Relaxed structures from a DFT study of an O vacancy near the interface of Al2O3 on Al0.25Ga0.75N(0001)

They can include metastable forms and reference structures, such as a clean host or a free molecule. Learned potentials proposed many of the starting structures, and made any amorphous part.

A periodic cell (Al71Ga56H4N75O78), relaxed in r2SCAN:
284
Lattice="11.4785 0 0 -0.4415 11.47 0 -0.3357 -0.4538 23.5157" pbc="T T T"
N 3.494 0.905 0.02
N 5.595 3.212 0.062
N 2.508 4.019 0.12
N 10.867 4.826 0.109
N 0.805 10.103 0.076
N 0.339 1.704 0.199
N 8.684 2.448 0.159
N 4.767 6.286 0.223
N 6.529 0.171 0.325
N 1.749 7.086 0.282
N 6.916 8.588 0.256
N 3.95 9.332 0.256
N 9.106 10.944 0.339
N 10.056 7.857 0.381
Al 5.179 1.476 0.733
Ga 2.171 2.192 0.72
Ga 10.452 3.025 0.752
Ga 7.34 3.789 0.76
Ga 4.311 4.475 0.777
Ga 1.18 5.273 0.793
Ga 9.481 6.037 0.836
Ga 6.602 6.744 0.845
Al 3.508 7.574 0.848
Ga 2.57 10.633 0.76
Ga 10.952 11.35 0.808
Al 8.269 0.738 0.886
Ga 0.367 8.363 0.871
Ga 8.669 9.106 0.916
Al 5.66 9.84 0.88
N 5.165 1.406 2.678
N 2.144 2.177 2.697
N 10.504 2.979 2.705
N 7.389 3.739 2.737
N 4.302 4.499 2.737
N 3.396 7.563 2.736
N 2.55 10.678 2.724
N 8.231 0.698 2.765
N 1.221 5.313 2.75
N 9.596 6.025 2.796
N 6.515 6.807 2.795
N 0.398 8.317 2.812
N 8.72 9.106 2.837
N 5.649 9.907 2.766
N 10.944 11.382 2.753
Al 6.494 0.196 3.349
Al 3.436 0.941 3.336
Ga 5.619 3.201 3.337
Ga 2.531 3.985 3.34
Ga 0.358 1.707 3.352
Ga 8.732 2.48 3.371
Ga 10.939 4.755 3.385
Ga 7.826 5.515 3.405
Ga 4.74 6.289 3.37
Al 1.679 7.05 3.377
Ga 10.067 7.823 3.391
Ga 6.947 8.599 3.422
Ga 3.861 9.371 3.354
Ga 0.806 10.128 3.4
Ga 9.159 10.905 3.398
N 6.517 0.187 5.249
N 3.401 0.902 5.254
N 0.308 1.728 5.312
N 8.781 2.481 5.325
N 5.638 3.219 5.292
N 2.536 3.981 5.295
N 10.924 4.71 5.346
N 7.808 5.549 5.346
N 4.789 6.319 5.325
N 1.663 7.037 5.276
N 10.033 7.845 5.344
N 3.834 9.391 5.306
N 0.823 10.134 5.346
N 6.986 8.571 5.372
N 9.169 10.847 5.351
Ga 8.282 0.684 5.932
Ga 5.17 1.433 5.907
Ga 2.093 2.196 5.942
Ga 7.41 3.735 5.929
Ga 4.311 4.511 5.895
Ga 9.608 6.033 5.93
Al 6.524 6.814 5.92
Ga 3.423 7.586 5.922
Ga 0.346 8.332 5.937
Al 8.733 9.093 5.937
Ga 5.628 9.874 5.92
Al 2.547 10.637 5.926
Ga 11.386 -0.076 5.961
Al 10.503 2.963 5.953
Ga 1.219 5.258 5.953
N 4.268 4.497 7.834
N 6.532 6.811 7.806
N 8.754 9.101 7.832
N 2.567 10.607 7.826
N -0.058 -0.05 7.919
N 8.286 0.707 7.889
N 5.16 1.445 7.856
N 2.058 2.228 7.92
N 10.5 2.906 7.861
N 7.439 3.699 7.879
N 1.252 5.226 7.928
N 9.621 6.014 7.871
N 3.432 7.625 7.872
N 0.349 8.317 7.886
N 5.584 9.878 7.867
Ga 5.627 3.236 8.438
Ga 4.757 6.3 8.415
Ga 6.963 8.621 8.444
Ga 6.503 0.192 8.503
Ga 3.394 0.922 8.507
Al 0.332 1.688 8.54
Al 8.752 2.449 8.463
Al 2.573 3.969 8.477
Ga 10.909 4.721 8.507
Ga 7.84 5.526 8.467
Ga 1.679 7.054 8.507
Ga 10.06 7.796 8.507
Al 3.856 9.38 8.472
Ga 0.807 10.096 8.535
Ga 9.196 10.886 8.504
N 8.783 2.465 10.345
N 4.768 6.276 10.333
N 5.605 3.266 10.372
N 2.657 3.974 10.385
N 7.815 5.535 10.415
N 6.94 8.696 10.378
N 3.858 9.413 10.367
N 6.467 0.201 10.465
N 3.368 0.885 10.475
N 0.306 1.677 10.487
N 10.882 4.695 10.479
N 1.696 7.028 10.479
N 10.065 7.759 10.453
N 0.85 10.043 10.5
N 9.216 10.883 10.451
Ga 7.409 3.713 10.905
Ga 1.242 5.197 10.884
Ga 5.127 1.506 11.015
Al 10.465 2.926 11.039
Al 4.386 4.558 10.979
Ga 6.505 6.862 10.956
Ga 3.497 7.596 10.971
Ga 8.749 9.105 11
Al 5.597 9.904 10.992
Ga 8.284 0.685 11.062
Ga 2.085 2.224 11.057
Ga 0.343 8.254 11.142
Al 2.554 10.594 11.105
Ga -0.058 -0.187 11.187
Ga 9.544 6.008 11.166
H 8.321 0.707 12.598
O 7.34 3.349 12.732
O 4.754 4.754 12.739
O 1.198 4.982 12.713
O 6.6 7.333 12.723
O 5.337 9.9 12.732
O 4.739 1.994 12.835
O 3.877 7.473 12.774
O 9.069 8.954 12.821
O 10.42 2.959 12.862
O 2.59 10.769 12.899
O 1.867 2.405 12.978
O 9.011 6.106 12.996
O 0.245 7.864 13.041
O -0.245 10.715 12.991
Al 8.159 7.637 13.549
Al 5.693 3.362 13.599
Al 8.766 2.818 13.72
Al 0.521 3.563 13.663
Al 5.325 8.286 13.695
Al 4.002 6.024 13.791
Al 0.857 6.365 13.774
Al 4.164 10.728 13.835
Al 10.577 9.17 13.949
Al 3.318 2.132 13.96
Al 1.148 11.133 14.179
O 8.707 1.263 14.628
O -0.343 5.318 14.566
O 2.422 6.163 14.651
O 6.974 8.555 14.749
O 5.562 0.378 14.82
O 4.124 3.514 14.8
Al 9.354 5.688 14.771
O 5.112 6.764 14.912
O 4.244 9.294 14.866
O 3.119 0.657 14.978
O 9.022 3.942 15.004
O 9.635 7.593 14.968
O 0.464 0.787 15.066
O 6.688 2.876 15.05
O 0.763 9.632 15.117
O 9.484 10.182 15.118
Al 10.189 0.432 15.257
Al 7.058 1.068 15.438
O 0.879 3.34 15.399
O 7.537 5.844 15.507
Al 8.009 9.538 15.842
Al 6.523 7.226 16.004
Al 7.499 4.115 16.117
Al -0.083 4.731 16.311
Al 4.527 0.739 16.351
Al 2.364 6.357 16.419
O 7.273 11 16.421
Al 4.293 3.842 16.527
Al 0.569 1.921 16.557
Al 4.042 9.025 16.559
O 2.526 8.101 16.743
O 10.334 1.268 16.782
O 9.771 5.681 16.756
O 0.738 6.16 16.845
Al 1.001 9.117 16.775
Al 9.68 7.476 16.881
O 6.156 1.333 17.042
O 8.009 8.153 16.961
O 3.798 2.25 17.105
O 5.889 4.394 17.109
O 5.321 7.939 17.216
O 3.242 5.089 17.28
O 10.812 8.8 17.291
O 3.96 10.655 17.304
O -0.191 3.416 17.554
O 8.506 3.674 17.59
Al 7.159 0.276 17.945
Al 9.614 2.365 17.942
O 1.524 1.326 18.008
Al 9.107 5.244 18.439
O 1.572 9.81 18.368
O 8.487 1.102 18.652
Al 3.226 2.217 18.781
O 9.74 7.093 18.806
Al 5.82 4.527 18.885
Al 5.077 7.581 18.944
Al 10.271 9.216 18.968
Al 1.517 -0.091 19.117
O 5.901 10.697 19.107
O 2.091 3.588 19.237
O 8.673 10.014 19.242
Al 4.084 10.564 19.229
O -0.642 10.931 19.183
O 7.466 5.126 19.325
Al 2.921 5.216 19.256
O 4.649 5.906 19.262
O 3.741 8.72 19.269
Al 0.256 3.375 19.352
O 1.676 6.55 19.358
O 3.398 0.528 19.479
O 10.548 2.063 19.486
O 4.771 3.198 19.487
O 10.593 4.838 19.499
Al 1.939 8.359 19.531
Al 9.833 0.39 19.587
Al -0.199 6.579 19.704
O 6.506 7.99 19.795
Al 7.097 9.586 19.763
O 0.108 8.43 19.941
O 1.576 -0.347 21.028
Al 7.593 5.069 21.103
O 6.662 1.921 21.197
O 0.515 3.561 21.233
O 3.09 5.032 21.182
O 3.973 10.523 21.195
O 9.261 0.523 21.31
O 2.039 8.582 21.349
O 3.407 2.215 21.437
Al 5.219 2.852 21.378
O 8.843 3.772 21.437
O 5.859 4.639 21.445
O 10.866 6.299 21.47
O 7.215 9.645 21.532
Al 3.181 0.379 21.551
O 4.826 7.542 21.603
Al 0.455 9.506 21.64
Al 2.226 3.569 21.747
Al 10.53 4.497 21.7
N 7.99 6.67 21.749
O 10.025 9.179 21.654
Al 8.271 2.03 21.771
Al 6.662 7.917 21.801
Al 4.528 5.794 21.868
Al 3.673 8.905 21.901
Al 8.736 10.37 22.034
Al 9.595 7.404 22.051
H -0.005 1.224 22.692
H 6.219 -0.312 22.814
H 1.361 6.666 22.777

A periodic cell (Al71Ga56H4N75O78, charge -2), relaxed in r2SCAN:
284
Lattice="11.4785 0 0 -0.4415 11.47 0 -0.3357 -0.4538 23.5157" pbc="T T T"
N 3.459 0.892 0.012
N 2.477 4.029 0.124
N 0.821 10.15 0.071
N 0.312 1.738 0.223
N 8.662 2.454 0.166
N 10.84 4.885 0.187
N 4.75 6.28 0.208
N 6.922 8.587 0.245
N 6.521 0.16 0.337
N 1.762 7.101 0.31
N 3.951 9.333 0.266
N 9.101 10.964 0.347
N 10.154 7.978 0.362
Ga 7.209 3.899 0.635
Al 5.147 1.448 0.711
Ga 2.157 2.205 0.717
Ga 4.319 4.483 0.739
Ga 10.402 3.073 0.777
Ga 1.167 5.292 0.819
Ga 6.946 6.56 0.815
Al 3.547 7.553 0.847
Ga 2.575 10.636 0.762
Ga 10.943 11.371 0.807
Al 8.261 0.761 0.887
Ga 9.433 6.222 0.924
Ga 0.419 8.412 0.876
Ga 8.672 9.095 0.908
Al 5.679 9.811 0.878
N 5.173 1.401 2.673
N 2.154 2.176 2.705
N 10.514 2.987 2.735
N 7.41 3.731 2.744
N 4.324 4.483 2.722
N 3.42 7.559 2.746
N 2.568 10.679 2.734
N 8.242 0.696 2.775
N 1.257 5.312 2.778
N 6.551 6.782 2.799
N 0.434 8.332 2.832
N 8.745 9.104 2.844
N 5.667 9.896 2.773
N 10.955 11.385 2.762
N 9.68 6.041 2.915
Al 6.505 0.191 3.337
Al 3.451 0.944 3.331
Ga 0.364 1.713 3.35
Ga 5.655 3.203 3.316
Ga 2.564 3.984 3.332
Ga 4.786 6.277 3.327
Ga 3.881 9.363 3.346
Ga 8.731 2.489 3.365
Ga 10.979 4.756 3.415
Ga 7.872 5.505 3.394
Al 1.706 7.053 3.382
Ga 10.104 7.84 3.418
Ga 6.969 8.566 3.393
Ga 0.824 10.138 3.403
Ga 9.165 10.903 3.389
N 6.529 0.185 5.249
N 3.415 0.901 5.259
N 0.324 1.725 5.323
N 8.8 2.475 5.343
N 5.651 3.215 5.295
N 2.557 3.978 5.301
N 4.806 6.313 5.319
N 1.68 7.038 5.291
N 3.848 9.39 5.31
N 10.955 4.697 5.389
N 7.831 5.544 5.365
N 10.056 7.862 5.379
N 7.003 8.568 5.372
N 0.839 10.139 5.359
N 9.181 10.848 5.358
Ga 8.294 0.684 5.924
Ga 5.185 1.434 5.898
Ga 2.108 2.196 5.936
Ga 7.427 3.733 5.916
Ga 4.332 4.511 5.883
Ga 9.63 6.033 5.915
Al 6.543 6.809 5.902
Ga 3.448 7.579 5.909
Ga 0.368 8.337 5.942
Al 8.743 9.096 5.935
Ga 5.646 9.869 5.904
Al 2.565 10.637 5.922
Ga -0.081 -0.076 5.958
Al 10.518 2.956 5.96
Ga 1.243 5.255 5.956
N 4.279 4.496 7.836
N 6.542 6.812 7.803
N 8.761 9.103 7.84
N 2.578 10.609 7.829
N -0.048 -0.05 7.926
N 8.293 0.705 7.893
N 5.169 1.444 7.858
N 2.068 2.228 7.927
N 10.51 2.901 7.877
N 7.448 3.697 7.883
N 1.268 5.227 7.942
N 9.634 6.015 7.874
N 3.445 7.625 7.874
N 0.365 8.319 7.898
N 5.594 9.878 7.864
Ga 5.637 3.236 8.43
Ga 4.769 6.299 8.406
Ga 6.969 8.62 8.435
Ga 6.512 0.191 8.496
Ga 3.405 0.923 8.503
Al 0.342 1.687 8.541
Al 8.758 2.448 8.46
Al 2.586 3.968 8.476
Ga 10.92 4.721 8.5
Ga 7.852 5.526 8.453
Ga 1.694 7.055 8.504
Ga 10.07 7.796 8.499
Al 3.868 9.379 8.463
Ga 0.819 10.098 8.532
Ga 9.203 10.888 8.498
N 8.785 2.465 10.347
N 4.775 6.276 10.331
N 5.607 3.267 10.372
N 2.663 3.975 10.389
N 7.819 5.536 10.411
N 6.943 8.699 10.376
N 3.864 9.414 10.364
N 9.221 10.884 10.45
N 6.47 0.203 10.465
N 3.373 0.885 10.477
N 0.311 1.678 10.492
N 10.885 4.695 10.481
N 1.703 7.029 10.483
N 10.07 7.76 10.452
N 0.857 10.044 10.501
Ga 7.41 3.715 10.901
Ga 1.246 5.198 10.88
Ga 6.511 6.864 10.949
Ga 5.13 1.508 11.015
Al 10.467 2.927 11.037
Al 4.391 4.56 10.977
Ga 3.504 7.597 10.964
Ga 8.754 9.106 10.992
Al 5.601 9.907 10.99
Ga 8.287 0.685 11.059
Ga 2.091 2.225 11.058
Ga 0.347 8.254 11.14
Al 2.559 10.594 11.103
Ga -0.054 -0.187 11.182
Ga 9.547 6.009 11.164
H 8.323 0.703 12.594
O 7.329 3.347 12.73
O 4.748 4.757 12.741
O 1.191 4.983 12.71
O 6.598 7.339 12.718
O 5.334 9.909 12.731
O 4.73 2.001 12.835
O 3.88 7.48 12.768
O 9.067 8.957 12.815
O 10.411 2.958 12.861
O 2.586 10.765 12.896
O 1.865 2.41 12.977
O 9.003 6.107 12.994
O 0.24 7.862 13.041
O -0.248 10.714 12.985
Al 8.157 7.642 13.547
Al 5.684 3.365 13.607
Al 8.755 2.823 13.722
Al 0.512 3.568 13.661
Al 5.324 8.292 13.694
Al 3.999 6.032 13.787
Al 0.846 6.362 13.777
Al 4.156 10.733 13.839
Al 10.571 9.171 13.95
Al 3.311 2.14 13.969
Al 1.138 11.138 14.178
O 8.691 1.265 14.621
O -0.36 5.307 14.552
O 2.419 6.168 14.637
O 6.967 8.563 14.74
O 5.548 0.39 14.82
O 4.127 3.512 14.811
Al 9.339 5.69 14.779
O 5.109 6.772 14.903
O 4.242 9.299 14.865
O 3.106 0.656 14.971
O 0.449 0.795 15.05
O 9.005 3.946 15.003
O 9.625 7.6 14.958
O 6.679 2.881 15.055
O 0.745 9.635 15.11
O 9.469 10.19 15.106
Al 10.177 0.439 15.25
Al 7.045 1.072 15.444
O 0.881 3.345 15.391
O 7.517 5.845 15.505
Al 7.998 9.545 15.84
Al 6.513 7.233 16.008
Al 7.476 4.12 16.136
Al -0.096 4.737 16.308
Al 4.513 0.746 16.365
Al 2.357 6.363 16.408
O 7.259 11.004 16.415
Al 0.559 1.927 16.555
Al 4.29 3.84 16.551
Al 4.031 9.03 16.563
O 9.755 5.693 16.741
O 2.514 8.108 16.716
O 10.319 1.277 16.766
O 0.718 6.189 16.792
Al 0.984 9.114 16.772
Al 9.67 7.486 16.886
O 7.994 8.153 16.943
O 6.147 1.335 17.043
O 3.778 2.247 17.111
O 5.883 4.387 17.145
O 5.308 7.943 17.208
O 3.218 5.087 17.254
O 10.789 8.82 17.279
O 3.953 10.659 17.294
O -0.203 3.414 17.532
O 8.502 3.683 17.582
Al 9.611 2.376 17.934
Al 7.153 0.279 17.951
O 1.507 1.31 17.98
Al 9.086 5.258 18.44
O 1.553 9.806 18.352
O 8.483 1.115 18.634
Al 3.213 2.227 18.808
O 9.72 7.127 18.788
Al 5.06 7.587 18.947
Al 5.802 4.53 18.953
Al 10.247 9.22 18.974
Al 1.502 -0.091 19.101
O 5.887 10.706 19.107
O 2.048 3.603 19.204
O 4.616 5.916 19.225
O 3.721 8.729 19.239
O 8.645 10.029 19.196
Al 4.071 10.567 19.237
O -0.661 10.938 19.167
O 7.469 5.126 19.335
Al 2.901 5.216 19.264
O 1.661 6.559 19.331
O 3.38 0.514 19.448
Al 0.223 3.415 19.36
O 10.596 4.88 19.415
O 10.545 2.075 19.472
O 4.723 3.191 19.477
Al 1.923 8.364 19.532
Al 9.82 0.402 19.585
Al -0.22 6.585 19.7
O 6.497 7.999 19.768
Al 7.088 9.589 19.764
O 0.097 8.429 19.926
O 1.555 -0.345 21.004
Al 7.583 5.077 21.134
O 6.666 1.972 21.16
O 0.475 3.613 21.233
O 3.067 5.035 21.164
O 3.947 10.525 21.189
O 9.243 0.538 21.297
O 5.812 4.654 21.342
O 2.028 8.591 21.345
O 3.308 2.207 21.371
Al 5.186 2.838 21.426
O 8.864 3.793 21.442
O 10.848 6.299 21.456
O 7.213 9.66 21.521
Al 3.143 0.381 21.558
O 4.812 7.553 21.573
O 10.019 9.222 21.612
Al 0.444 9.525 21.648
N 7.998 6.704 21.713
Al 8.257 2.057 21.798
Al 2.187 3.587 21.761
Al 10.512 4.525 21.816
Al 6.654 7.929 21.839
Al 4.506 5.803 21.892
Al 3.664 8.907 21.917
Al 8.724 10.394 22.047
Al 9.601 7.432 22.06
H -0.042 1.261 22.717
H 6.225 -0.331 22.828
H 1.377 6.67 22.805
N 5.122 2.664 23.475

A periodic cell (Al71Ga56H4N75O78, charge +1, net moment 1 μB), relaxed in r2SCAN:
284
Lattice="11.4785 0 0 -0.4415 11.47 0 -0.3357 -0.4538 23.5157" pbc="T T T"
N 3.481 0.884 0.014
N 5.572 3.156 0.021
N 2.527 4.002 0.127
N 10.973 4.801 0.126
N 0.794 10.092 0.059
N 0.356 1.679 0.192
N 8.742 2.373 0.161
N 4.69 6.298 0.201
N 6.925 8.569 0.157
N 6.534 0.154 0.312
N 1.73 7.086 0.271
N 10.013 7.836 0.284
N 3.94 9.336 0.257
N 9.104 10.911 0.321
Al 5.161 1.443 0.735
Ga 2.179 2.179 0.732
Ga 7.348 3.686 0.679
Ga 6.533 6.725 0.731
Ga 10.498 3.009 0.765
Ga 4.316 4.461 0.765
Ga 1.232 5.262 0.826
Ga 9.568 5.985 0.765
Ga 0.346 8.35 0.839
Ga 2.552 10.626 0.771
Ga 10.951 11.338 0.807
Al 8.284 0.702 0.894
Al 3.475 7.583 0.856
Ga 8.665 9.086 0.894
Al 5.654 9.828 0.865
N 5.167 1.384 2.669
N 2.149 2.166 2.7
N 10.515 2.967 2.706
N 7.395 3.722 2.661
N 4.314 4.483 2.716
N 9.599 6.007 2.723
N 6.525 6.783 2.69
N 3.391 7.558 2.734
N 5.66 9.88 2.74
N 2.544 10.665 2.724
N 10.94 11.368 2.745
N 8.234 0.675 2.761
N 1.239 5.303 2.766
N 0.381 8.3 2.776
N 8.718 9.083 2.801
Al 6.498 0.174 3.345
Al 3.437 0.928 3.343
Ga 5.635 3.187 3.318
Ga 2.546 3.972 3.349
Ga 7.829 5.497 3.348
Ga 4.752 6.278 3.341
Ga 0.363 1.693 3.361
Ga 8.733 2.469 3.353
Ga 10.943 4.748 3.375
Al 1.676 7.045 3.38
Ga 10.059 7.795 3.374
Ga 6.948 8.562 3.397
Ga 3.863 9.36 3.354
Ga 0.798 10.109 3.396
Ga 9.159 10.883 3.397
N 6.517 0.171 5.24
N 3.402 0.892 5.254
N 0.31 1.718 5.313
N 8.78 2.472 5.306
N 5.645 3.209 5.271
N 2.542 3.973 5.296
N 10.922 4.704 5.332
N 7.808 5.538 5.297
N 4.796 6.31 5.296
N 1.661 7.034 5.272
N 10.03 7.831 5.321
N 6.986 8.551 5.343
N 3.837 9.383 5.298
N 0.821 10.121 5.339
N 9.168 10.831 5.342
Ga 8.282 0.675 5.926
Ga 5.174 1.424 5.904
Ga 2.096 2.188 5.949
Al 10.501 2.955 5.946
Ga 7.413 3.728 5.917
Ga 4.32 4.503 5.889
Ga 1.219 5.252 5.949
Ga 9.602 6.021 5.92
Al 6.528 6.798 5.907
Ga 3.428 7.576 5.915
Ga 0.342 8.322 5.939
Al 8.731 9.078 5.928
Ga 5.632 9.86 5.916
Al 2.548 10.627 5.927
Ga 11.386 -0.087 5.963
N 4.272 4.492 7.829
N 6.534 6.802 7.793
N 8.752 9.093 7.822
N 2.567 10.603 7.825
N -0.058 -0.054 7.919
N 8.286 0.703 7.882
N 5.161 1.443 7.852
N 2.059 2.225 7.924
N 10.497 2.901 7.856
N 7.44 3.696 7.867
N 1.251 5.222 7.924
N 9.616 6.008 7.86
N 3.433 7.619 7.865
N 0.346 8.312 7.885
N 5.586 9.87 7.862
Ga 5.63 3.233 8.441
Ga 4.759 6.296 8.414
Ga 6.963 8.612 8.442
Ga 6.503 0.188 8.503
Ga 3.397 0.918 8.512
Al 0.33 1.686 8.542
Al 8.749 2.445 8.466
Al 2.574 3.968 8.479
Ga 10.907 4.716 8.505
Ga 7.84 5.519 8.47
Ga 1.679 7.049 8.507
Ga 10.056 7.789 8.507
Al 3.856 9.374 8.473
Ga 0.808 10.092 8.538
Ga 9.194 10.88 8.5
N 4.768 6.279 10.333
N 8.778 2.463 10.351
N 5.607 3.27 10.379
N 2.655 3.98 10.391
N 7.813 5.533 10.418
N 6.94 8.692 10.376
N 3.856 9.412 10.371
N 9.215 10.881 10.446
N 6.462 0.202 10.465
N 3.37 0.889 10.484
N 0.304 1.682 10.493
N 10.876 4.694 10.477
N 1.693 7.027 10.483
N 10.062 7.756 10.455
N 0.852 10.045 10.504
Ga 7.408 3.712 10.923
Ga 1.235 5.198 10.892
Ga 5.127 1.513 11.031
Al 10.459 2.929 11.046
Al 4.386 4.562 10.986
Ga 6.503 6.86 10.961
Ga 3.496 7.595 10.977
Ga 8.748 9.105 10.999
Al 5.598 9.903 10.989
Ga 8.281 0.68 11.068
Ga 2.086 2.228 11.062
Ga 0.34 8.256 11.142
Al 2.555 10.599 11.116
Ga -0.059 -0.183 11.182
Ga 9.541 6.006 11.172
H 8.313 0.682 12.603
O 4.749 4.771 12.746
O 1.153 4.99 12.725
O 6.598 7.33 12.731
O 5.346 9.895 12.731
O 7.347 3.372 12.763
O 3.873 7.473 12.784
O 9.068 8.961 12.825
O 4.743 2.032 12.854
O 10.412 2.979 12.877
O 2.599 10.79 12.916
O 1.875 2.422 12.989
O 9.005 6.102 13.01
O -0.24 10.736 12.991
O 0.23 7.883 13.05
Al 5.698 3.4 13.625
Al 8.159 7.643 13.553
Al 0.525 3.552 13.666
Al 5.322 8.28 13.695
Al 8.774 2.858 13.753
Al 3.984 6.024 13.808
Al 0.83 6.377 13.781
Al 4.18 10.723 13.827
Al 10.58 9.206 13.934
Al 3.326 2.177 13.985
Al 1.146 11.17 14.19
O 8.687 1.289 14.629
O -0.369 5.376 14.618
O 2.397 6.174 14.657
O 5.544 0.4 14.814
O 4.138 3.567 14.835
Al 9.329 5.703 14.795
O 6.963 8.55 14.76
O 5.092 6.767 14.937
O 4.252 9.3 14.872
O 3.091 0.712 15.008
O 9.577 7.597 14.997
O 0.431 0.81 15.062
O 6.672 2.924 15.105
O 9.032 3.949 15.076
O 0.758 9.662 15.126
O 9.483 10.191 15.119
Al 10.161 0.446 15.261
Al 7.041 1.094 15.431
O 0.854 3.362 15.405
O 7.522 5.848 15.544
Al 8.007 9.538 15.833
Al 6.504 7.231 16.015
Al 7.501 4.141 16.197
Al 4.509 0.759 16.345
Al -0.121 4.746 16.337
Al 2.35 6.352 16.422
O 7.274 11.007 16.4
Al 0.545 1.934 16.548
Al 4.356 3.881 16.575
Al 4.037 9.026 16.56
O 2.52 8.101 16.746
O 10.3 1.27 16.796
Al 0.998 9.116 16.769
O 9.744 5.696 16.85
O 0.746 6.127 16.915
Al 9.632 7.473 16.901
O 6.149 1.331 17.043
O 7.981 8.185 17.001
O 3.828 2.284 17.12
O 5.931 4.436 17.254
O 3.274 5.126 17.293
O 5.325 7.954 17.253
O 10.818 8.752 17.302
O 3.952 10.664 17.297
O -0.225 3.405 17.549
O 8.472 3.718 17.708
Al 7.165 0.272 17.917
O 1.522 1.339 17.989
Al 9.602 2.391 17.955
O 1.577 9.816 18.364
Al 9.087 5.249 18.592
O 8.464 1.11 18.667
Al 3.239 2.232 18.778
O 9.689 7.122 18.902
Al 5.074 7.579 18.971
Al 10.285 9.211 18.961
Al 1.521 -0.073 19.092
Al 5.858 4.543 19.063
O 5.907 10.678 19.082
O 2.102 3.601 19.194
Al 2.897 5.238 19.226
O 8.688 10.017 19.203
Al 4.077 10.578 19.197
O -0.628 10.924 19.154
Al 0.273 3.364 19.332
O 4.631 5.921 19.311
O 3.756 8.742 19.279
O 1.684 6.587 19.36
Al 9.848 0.383 19.533
O 3.397 0.537 19.47
O 10.558 2.051 19.478
O 4.796 3.151 19.544
O 10.668 4.858 19.491
Al 1.946 8.382 19.521
O 7.522 5.071 19.69
Al -0.18 6.588 19.674
Al 7.122 9.568 19.692
O 6.548 7.943 19.86
O 0.113 8.437 19.949
O 1.567 -0.315 21.014
O 0.554 3.522 21.213
O 2.978 5.072 21.171
O 3.988 10.567 21.199
O 9.278 0.506 21.269
O 6.901 2.573 21.284
O 2.037 8.623 21.34
O 3.386 2.218 21.444
Al 5.142 2.916 21.435
O 5.646 4.711 21.429
O 10.789 6.315 21.45
O 9.107 3.678 21.468
Al 7.45 4.451 21.463
O 7.185 9.725 21.472
Al 3.162 0.392 21.551
O 4.783 7.602 21.587
O 10.039 9.257 21.608
Al 0.472 9.55 21.625
Al 10.646 4.495 21.735
Al 8.484 2.022 21.805
Al 2.222 3.572 21.765
Al 6.561 8.06 21.767
Al 4.389 5.863 21.851
Al 3.643 8.966 21.912
Al 9.637 7.53 21.979
Al 8.724 10.389 22.023
H 0.03 1.207 22.686
H 6.218 -0.351 22.804
H 1.368 6.645 22.765
N 7.517 5.015 23.45
